Relaxed structures: amorphous Si95Al5 oxynitride with 37% N

A learned potential made each cell by melting and quenching, and DFT then relaxed it at 0 K.

A cell of the glass, with its volume free (Al2N24O41Si37), relaxed in r2SCAN+rVV10:
104
Lattice="10.9278 0 0 0 10.9278 0 0 0 10.9278" pbc="T T T"
Si 7.965 5.13 0.095
N 6.379 4.403 0.203
Si 4.851 0.281 0.733
O 4.19 3.033 0.811
Si 9.465 10.565 0.769
O 5.126 9.607 0.89
N 6.22 1.398 1.047
O 10.847 5.123 1.048
Si 5.722 3.082 1.197
Si 1.336 4.35 1.198
O 9.168 1.386 1.362
O 7.969 10.24 1.412
N 10.707 9.813 1.47
O 0.816 2.797 1.636
N 8.423 5.727 1.654
O 6.238 7.268 1.657
Si 7.575 0.8 1.913
O 3.801 0.556 2.005
Si 5.176 8.456 2.026
O 1.221 7.629 2.191
O 3.783 7.64 2.18
Si 10.364 2.213 2.288
Si 9.836 5.069 2.297
N 2.301 5.142 2.421
Si 7.33 6.583 2.642
Si 0.358 8.893 2.618
O 5.86 3.264 2.836
O 9.548 3.523 2.783
Si 2.508 6.829 2.789
O 10.592 1.053 3.348
O 3.142 2.745 3.318
O 5.696 9.191 3.394
O 7.457 1.03 3.482
Si 3.394 1.149 3.499
O 10.539 5.856 3.512
O 6.781 5.505 3.713
O 7.784 7.728 3.711
Si 2.809 4.238 3.789
O 2.002 0.596 4.121
Si 5.812 4.333 4.149
Al 6.186 1.792 4.342
N 0.423 9.269 4.263
Si 0.476 0.125 4.407
N 4.262 4.988 4.42
N 2.506 6.94 4.518
Si 6.549 8.43 4.574
N 4.596 0.965 4.734
N 1.511 4.256 4.956
Si 0.206 5.408 4.963
O 2.801 9.268 5.102
O 6.365 3.279 5.226
Si 4.01 6.459 5.298
N 5.382 7.529 5.441
Si 1.424 8.108 5.38
O 10.693 0.576 5.773
O 9.833 4.844 5.781
O 7.328 9.236 5.754
N 0.337 6.797 5.999
O 3.424 2.841 6.225
Si 4.077 1.355 6.35
Si 1.97 3.547 6.442
Si 3.043 9.697 6.591
Si 9.947 6.037 6.946
N 3.99 6.423 7.056
O 1.73 8.694 7.082
N 0.905 2.508 7.228
Si 5.113 7.785 7.177
Si 7.887 8.691 7.205
N 3.025 0.324 7.255
Si 10.751 1.246 7.252
O 5.425 1.315 7.309
N 8.676 7.095 7.316
N 4.308 9.204 7.624
N 2.074 4.53 7.879
N 8.712 9.991 7.907
N 9.317 1.956 8.072
N 6.537 7.899 8.096
O 9.823 4.957 8.222
O 0.275 10.912 8.172
Si 3.088 5.787 8.337
O 6.67 5.127 8.355
Si 7.52 6.561 8.485
Si 1.42 3.141 8.748
Si 8.53 0.578 8.802
Si 1.528 8.347 8.829
Si 3.638 10.393 8.764
Si 5.592 1.397 8.916
Si 10.21 9.778 8.875
Si 9.645 3.497 8.959
O 2.374 6.992 9.126
N 10.866 8.316 9.157
O 7.096 1.064 9.297
O 5.251 2.959 9.251
O 2.623 2.299 9.382
Si 5.756 4.482 9.511
O 4.215 5.104 9.471
O 2.435 9.579 9.479
O 0.123 3.173 9.695
N 4.571 0.39 9.883
O 7.963 6.436 10.048
N 9.472 10.812 10.076
Al 3.446 3.495 10.292
O 8.711 3.872 10.265
O 2.097 4.464 10.748

A cell of the glass, with its volume free (Al2N24O41Si37), relaxed in r2SCAN+rVV10:
104
Lattice="11.1363 0 0 0 11.1363 0 0 0 11.1363" pbc="T T T"
N 4.187 6.97 0.305
O 4.349 1.022 0.367
O 0.162 3.933 0.379
N 7.103 7.255 0.352
Si 2.643 6.151 0.462
N 3.096 9.768 0.536
Si 3.107 1.938 0.799
Si 1.514 10.449 0.909
O 9.002 5.317 1.032
Si 7.121 1.063 1.188
N 1.995 7.457 1.3
Si 3.528 8.279 1.29
N 1.805 0.948 1.385
O 8.765 0.976 1.546
O 2.498 4.905 1.466
Si 7.707 6.132 1.563
O 6.504 2.433 1.736
O 6.371 5.232 1.723
N 6.306 10.863 1.848
O 0.697 9.577 2.024
O 3.682 2.854 2.068
Si 0.895 7.999 2.449
Al 6.25 3.792 2.644
Si 2.599 3.926 2.708
O 10.747 7.034 2.658
O 4.265 8.288 2.735
Si 1.232 1.407 2.906
O 1.307 3.037 3.039
Si 9.186 0.969 3.108
O 8.202 6.609 3.055
Si 6.864 10.26 3.213
N 10.835 0.956 3.533
O 8.459 2.316 3.628
Si 9.601 6.989 3.833
O 1.627 8.054 3.875
N 8.318 10.796 3.871
O 3.002 4.749 3.989
N 2.058 0.464 4.065
O 6.195 9.132 4.161
Si 4.796 8.265 4.307
O 9.468 8.52 4.27
N 6.52 3.966 4.421
N 5.01 6.533 4.823
Si 0.547 0.228 4.912
Si 7.724 2.852 4.936
Si 9.047 9.837 5.069
N 3.587 9.265 5.241
Si 3.632 5.531 5.253
N 9.982 6.171 5.316
Si 2.216 8.164 5.372
Si 3.027 11.064 5.399
Si 5.974 5.193 5.526
O 8.82 3.762 5.629
N 10.426 10.549 5.686
O 4.037 1.21 5.779
O 2.589 6.62 5.788
O 7.315 1.562 5.871
N 4.477 4.317 6.164
Si 8.85 5.215 6.308
O 8.06 9.483 6.273
N 0.869 8.348 6.381
N 1.593 10.985 6.364
Si 11.017 6.955 6.542
N 7.213 5.81 6.605
Si 4.25 2.612 6.747
Si 0.366 9.913 6.899
O 5.941 8.229 7.14
O 0.671 5.826 7.431
Si 6.956 1.406 7.458
O 9.864 7.418 7.541
Si 7.098 9.334 7.537
O 5.573 2.239 7.615
O 9.48 4.738 7.711
O 2.992 2.517 7.777
Si 6.666 6.915 7.931
N 6.858 10.921 8.152
O 8.102 2.171 8.298
N 10.755 9.949 8.407
Si 10.861 5.009 8.459
N 7.764 8.202 8.735
O 0.93 1.169 8.808
O 0.625 3.754 8.944
Al 9.826 8.46 8.866
Si 2.438 1.678 9.052
N 5.787 6.214 9.146
O 3.248 0.281 9.361
Si 11.055 0.096 9.473
O 9.751 0.925 9.91
Si 8.508 1.949 9.857
O 10.292 5.609 9.878
Si 6.773 10.844 9.898
O 5.354 10.079 10.188
O 2.044 5.469 10.266
Si 1.371 3.959 10.385
N 2.515 2.699 10.495
O 8.896 3.365 10.511
Si 8.046 8.297 10.498
N 7.127 1.21 10.587
O 9.636 8.104 10.564
Si 5.661 6.711 10.671
O 7.805 9.875 10.685
Si 4.015 10.805 10.669
O 0.585 10.516 10.754
Si 9.852 4.552 11.045

A cell of the glass, with its volume free (Al2N24O41Si37), relaxed in r2SCAN+rVV10:
104
Lattice="10.9131 0 0 0 10.9131 0 0 0 10.9131" pbc="T T T"
O 7.758 7.244 0.239
Si 7.951 8.814 0.239
Si 7.472 5.678 0.262
Si 1.719 0.897 0.356
Si 10.887 9.573 0.434
O 3.874 4.139 0.487
N 5.373 0.625 0.583
Si 9.691 1.312 0.585
O 2.763 10.631 0.82
N 0.125 0.359 0.854
N 2.283 2.359 0.908
N 1.181 8.58 0.881
O 9.377 9.16 0.873
O 8.246 0.861 1.122
O 6.927 9.531 1.273
Si 6.816 0.204 1.571
Si 4.051 0.061 1.654
Al 4.02 2.706 1.671
N 7.465 5.265 2.04
O 5.798 3.084 2.069
O 10.235 4.763 2.081
Si 1.381 8.22 2.437
O 5.619 7.231 2.564
N 4.593 9.829 2.84
N 3.924 1.281 2.877
Si 8.791 4.534 2.862
O 0.246 7.168 2.971
N 2.953 7.467 2.96
Si 6.152 5.813 3.12
N 6.595 0.722 3.249
Si 6.659 2.457 3.288
Si 10.88 5.663 3.336
Si 4.522 8.225 3.266
N 8.391 2.893 3.363
Si 2.973 5.886 3.479
O 1.135 9.447 3.512
O 10.158 0.563 3.591
N 4.461 5.068 3.626
Si 4.976 0.324 3.847
N 1.55 5.087 3.916
O 0.166 2.908 4.024
Si 9.715 2.038 4.082
N 9.439 5.385 4.257
Si 0.437 10.589 4.34
O 6.893 5.913 4.593
O 5.845 2.998 4.658
O 1.613 0.657 4.844
Si 1.37 3.634 4.866
Si 4.447 3.821 4.892
O 4.934 8.204 4.861
N 2.947 2.92 4.977
O 8.746 7.833 5.248
Si 8.372 6.234 5.273
N 4.514 0.481 5.528
Si 2.948 1.266 5.539
O 9.501 1.799 5.772
N 10.501 10.026 5.753
O 0.321 7.31 5.922
O 2.869 7.331 6.026
Si 10.011 8.392 6.097
O 4.362 4.599 6.301
Si 4.33 7.968 6.339
N 0.597 3.859 6.412
Si 10.069 0.363 6.823
O 8.439 5.814 6.846
Si 10.214 2.848 6.992
Si 1.577 7.268 6.995
O 2.679 1.083 7.131
O 5.199 6.909 7.208
O 4.102 9.316 7.192
Si 4.884 10.743 7.185
O 6.459 10.292 7.317
N 0.136 1.473 7.632
Si 5.047 5.333 7.555
O 9.644 8.391 7.679
O 8.85 10.9 7.735
O 6.449 4.592 7.777
Si 1.271 4.374 7.947
O 1.316 8.587 7.932
N 8.953 3.367 7.972
Si 8.008 4.797 8.064
N 1.756 6.015 8.097
Si 1.73 1.617 8.355
Si 7.522 10.518 8.534
O 4.689 0.65 8.618
N 2.156 3.198 8.804
Si 10.831 8.535 8.782
O 4.264 5.057 8.936
N 10.888 4.654 9.051
O 7.112 0.898 9.424
O 1.815 0.683 9.644
Si 9.562 3.796 9.626
O 7.711 9.319 9.606
Si 0.831 5.985 9.656
O 10.668 9.808 9.702
N 8.29 4.958 9.82
O 10.77 7.25 9.756
Si 5.587 1.247 9.87
O 5.497 2.867 9.883
Si 4.959 4.358 10.226
Al 2.195 3.757 10.677
N 9.856 2.715 10.798
O 5.927 5.475 10.811
O 1.666 5.438 10.903

A cell of the glass, with its volume free (Al2N24O41Si37), relaxed in r2SCAN+rVV10:
104
Lattice="11.2913 0 0 0 11.2913 0 0 0 11.2913" pbc="T T T"
Si 4.54 10.542 0.022
Al 8.37 4.309 0.087
Si 11.153 0.089 0.208
O 0.772 1.391 0.411
Si 5.36 5.221 0.524
Si 2.013 2.385 0.555
Si 0.08 4.621 0.558
O 5.647 0.319 0.671
O 9.645 0.396 0.686
Si 1.861 9.461 0.837
O 1.43 3.829 0.932
O 4.16 4.21 0.926
Si 5.445 8.043 0.995
N 6.903 4.737 1.115
N 3.228 10.459 1.126
N 9.893 4.054 1.211
O 0.378 6.126 1.153
O 4.766 6.614 1.151
O 0.462 10.223 1.173
O 7.027 7.839 1.552
O 3.046 2.057 1.781
O 1.866 8.151 1.786
Si 8.794 0.176 2.024
Si 5.994 1.18 2.063
O 7.623 1.283 2.139
O 8.054 10.048 2.065
Si 3.987 3.311 2.262
N 5.203 9.173 2.254
Si 0.882 7.028 2.405
N 5.62 2.772 2.531
Si 6.875 9.095 2.622
Si 4.113 10.413 2.602
Si 6.816 4.053 2.651
Si 10.028 4.033 2.877
O 5.136 0.297 3.117
O 10.875 7.666 3.179
O 9.752 0.265 3.348
N 8.435 4.151 3.521
N 0.176 4.061 3.606
N 3.369 4.182 3.598
O 1.683 6.271 3.629
O 3.057 10.301 3.758
N 6.169 5.063 3.929
Si 1.692 4.637 4.026
O 6.898 9.37 4.223
Si 7.776 5.385 4.532
N 8.618 6.961 4.628
Si 10.108 7.827 4.586
Si 4.743 4.457 4.708
Si 9.397 10.975 4.811
O 9.744 9.41 4.882
Si 3.088 9.825 5.283
N 1.577 9.243 5.501
N 4.476 8.74 5.603
N 4.864 3.092 5.658
O 1.832 4.542 5.691
Si 6.095 9.416 5.653
O 4.292 5.798 5.751
N 8.759 0.652 5.902
Si 1.368 7.731 5.899
N 11.047 7.265 5.983
O 3.459 11.074 6.236
N 7.658 5.45 6.269
Si 8.08 7.126 6.279
O 6.317 10.876 6.362
Si 4.192 7.385 6.615
N 6.96 8.333 6.6
Si 2.85 5.245 6.702
N 2.493 6.921 6.844
Si 7.665 0.257 7.099
Si 4.172 2.872 7.087
Si 7.92 4.504 7.583
Si 10.672 7.528 7.678
N 8.998 7.625 7.668
N 3.618 4.316 7.888
Si 3.568 11.04 7.852
N 3.916 1.491 8.034
O 9.435 4.255 8.033
Si 7.825 8.823 8.024
O 8.3 10.347 8.041
O 7.227 1.414 8.183
N 4.878 7.11 8.154
N 6.567 3.994 8.32
O 0.171 8.784 8.341
O 4.586 9.777 8.272
O 2.071 10.644 8.384
O 11.081 6.229 8.538
Al 5.097 5.274 8.629
Si 5.238 8.523 9.143
Si 6.9 2.583 9.299
Si 10.158 5.128 9.281
O 6.877 8.548 9.28
Si 0.998 9.836 9.274
Si 4.05 1.714 9.722
O 11.223 10.868 9.959
O 4.008 0.117 10.051
O 5.477 2.353 10.075
O 11.254 4.407 10.229
O 8.919 5.541 10.21
O 5.418 5.471 10.264
O 2.818 2.424 10.443
O 8.034 2.881 10.377
O 1.782 9.102 10.519
N 4.961 8.912 10.841

A cell of the glass, with its volume free (Al2N24O41Si37), relaxed in r2SCAN+rVV10:
104
Lattice="11.0639 0 0 0 11.0639 0 0 0 11.0639" pbc="T T T"
O 9.166 5.261 0.04
Al 8.754 3.544 0.054
O 3.955 7.629 0.109
O 5.109 5.271 0.159
O 6.49 7.694 0.188
O 1.817 8.93 0.244
Si 6.529 2.057 0.297
O 0.625 0.229 0.422
N 9.64 8.344 0.383
Si 10.133 0.666 0.535
O 2.125 2.398 0.526
N 4.863 2.444 0.476
N 10.17 2.386 0.478
O 7.024 3.527 1.03
O 0.836 4.436 0.973
Si 9.403 6.574 0.988
O 6.939 0.736 1.072
Si 0.674 2.827 1.07
Si 5.383 4.014 1.093
Si 2.814 8.078 1.177
Si 6.852 7.823 1.752
O 8.047 6.739 1.925
Si 9.218 9.318 1.853
O 9.661 10.888 1.86
N 2.109 6.748 1.978
N 7.51 9.348 2.057
Si 0.998 5.505 2.157
N 10.56 6.284 2.236
Si 6.684 10.792 2.318
O 5.122 10.435 2.383
O 0.686 2.271 2.601
O 5.111 4.411 2.602
O 5.524 7.393 2.565
N 3.042 8.895 2.737
O 9.736 8.619 3.222
Si 2.263 7.573 3.514
O 7.191 0.577 3.577
Si 4.157 9.895 3.586
N 1.428 4.623 3.697
Si 10.324 7.176 3.696
Si 0.483 3.136 3.924
O 9.966 3.576 4.048
Si 5.074 7.17 4.139
Si 5.626 4.322 4.152
O 6.656 3.078 4.306
N 3.434 6.598 4.329
O 3.586 0.094 4.377
N 0.804 7.629 4.437
N 6.203 5.92 4.631
N 9.307 6.16 4.645
Si 2.766 5.075 4.7
N 5.046 8.808 4.724
Si 6.973 1.556 4.836
N 4.126 4.037 4.905
O 0.832 2.167 5.194
Si 9.524 4.556 5.289
Si 7.733 6.142 5.407
O 8.429 1.439 5.618
O 5.853 1.017 5.807
Al 4.161 0.62 5.943
O 8.032 4.616 5.983
Si 0.666 8.19 6.103
O 8.836 9.785 6.171
Si 4.943 8.953 6.443
O 0.86 9.798 6.369
N 2.325 4.886 6.511
O 7.714 7.37 6.46
Si 8.967 0.27 6.593
Si 3.881 3.775 6.551
N 10.495 3.916 6.556
Si 0.065 2.254 6.652
N 3.545 2.161 6.803
O 4.758 7.356 6.845
N 10.422 7.58 6.847
O 3.982 10.161 6.836
O 2.037 7.645 6.856
Si 8.989 8.298 7.004
N 10.49 0.755 7.165
O 6.273 9.301 7.342
Si 0.795 4.352 7.435
O 4.938 4.687 7.432
Si 2.134 6.304 7.671
Si 0.62 10.612 7.751
O 7.954 0.295 7.954
N 1.097 2.786 7.957
Si 4.803 6.221 7.983
O 1.97 0.371 8.134
Si 2.53 1.889 8.105
O 0.835 5.64 8.407
Si 7.223 9.782 8.471
O 3.337 6.263 8.711
N 8.638 8.84 8.665
O 5.763 6.657 9.176
N 0.379 9.786 9.274
O 3.415 2.316 9.374
Si 7.966 0.679 9.635
O 6.697 10.628 9.753
Si 9.795 9.312 9.924
N 7.651 2.253 10.09
N 9.287 10.971 10.323
Si 1.55 10.332 10.578
O 3.007 0.119 10.67
Si 5.267 6.812 10.721
Si 3.375 1.731 10.873

A cell of the glass, with its volume free (Al2N24O41Si37), relaxed in r2SCAN+rVV10:
104
Lattice="11.3741 0 0 0 11.3741 0 0 0 11.3741" pbc="T T T"
Si 5.674 5.522 0.087
Si 5.632 8.745 0.114
Si 9.116 2.79 0.25
Si 2.816 8.373 0.335
N 1.227 9.083 0.407
N 2.037 2.137 0.565
O 10.661 2.286 0.567
N 5.577 7.089 0.831
Si 11.303 10.029 0.958
O 6.234 4.387 1.094
Si 0.552 1.59 1.216
N 2.141 4.82 1.258
O 0.278 6.745 1.26
O 0.404 0.064 1.648
N 6.071 9.715 1.599
O 8.531 2.916 1.82
Si 2.383 3.262 1.814
N 2.997 7.463 1.945
O 10.338 9.135 1.9
O 6.554 0.972 2.046
Si 1.687 6.29 2.005
Si 4.642 6.973 2.251
Al 7.309 4.185 2.43
O 4.033 0.267 2.529
Si 5.592 11.123 2.497
O 1.003 2.415 2.697
Si 7.798 1.718 2.751
O 7.865 5.713 2.943
O 4.574 5.556 2.952
N 3.452 3.015 3.08
Si 6.68 9.121 3.067
O 8.913 0.641 3.167
O 5.858 7.639 3.363
N 8.167 8.429 3.432
Si 9.859 8.892 3.439
Si 3.748 1.426 3.643
O 1.162 5.783 3.578
N 7.246 2.898 3.811
Si 7.438 6.925 3.83
O 10.388 7.386 3.913
Al 4.179 4.401 4.118
N 6.103 10.377 4.076
O 10.139 4.654 4.242
Si 11.017 6.048 4.347
Si 1.173 2.04 4.368
N 10.448 10.087 4.393
Si 9.756 0.161 4.489
O 5.077 1.483 4.498
O 10.877 1.703 4.535
N 2.466 1.051 4.792
Si 6.176 2.574 5.06
Si 10.593 3.378 5.155
N 0.94 3.491 5.224
N 5.397 3.986 5.418
Si 1.634 5.042 5.352
O 7.293 6.585 5.391
N 3.209 5.186 5.578
O 0.377 5.973 5.823
Si 5.661 10.054 5.765
N 9.023 0.571 5.924
O 5.538 8.454 5.89
O 4.178 10.665 5.987
O 6.656 1.681 6.296
Si 3.162 0.482 6.351
O 9.729 3.156 6.462
Si 4.552 4.804 6.617
Si 6.352 7.229 6.573
Si 7.609 0.532 6.894
Si 9.69 1.62 7.109
O 5.279 6.157 7.091
O 3.974 1.606 7.175
N 6.763 10.445 7.171
O 1.994 11.329 7.32
O 11.222 1.333 7.458
N 7.23 7.77 7.879
O 4.279 3.989 7.985
N 8.457 1.261 8.183
Si 0.8 0.355 8.328
Si 4.566 2.455 8.441
Si 7.353 9.361 8.495
O 8.932 9.696 8.849
O 0.083 10.361 8.765
O 6.069 2.153 8.88
O 8.164 3.8 8.86
Si 7.659 2.268 9.299
O 8.875 6.431 9.453
Si 7.343 7.137 9.486
O 1.222 1.331 9.565
Si 10.327 9.621 9.681
O 3.689 2.121 9.751
O 1.914 4.041 10.041
Si 8.31 4.979 9.956
O 10.798 8.081 10.119
N 6.797 8.688 10.136
N 6.732 5.693 10.166
Si 2.205 2.427 10.258
N 2.064 6.885 10.747
N 8.08 1.86 10.82
O 4.183 5.097 10.914
Si 2.577 5.257 10.95
N 4.081 9.191 11.117
O 10.333 10.45 11.079
O 9.19 4.392 11.203
Si 0.557 7.594 11.193
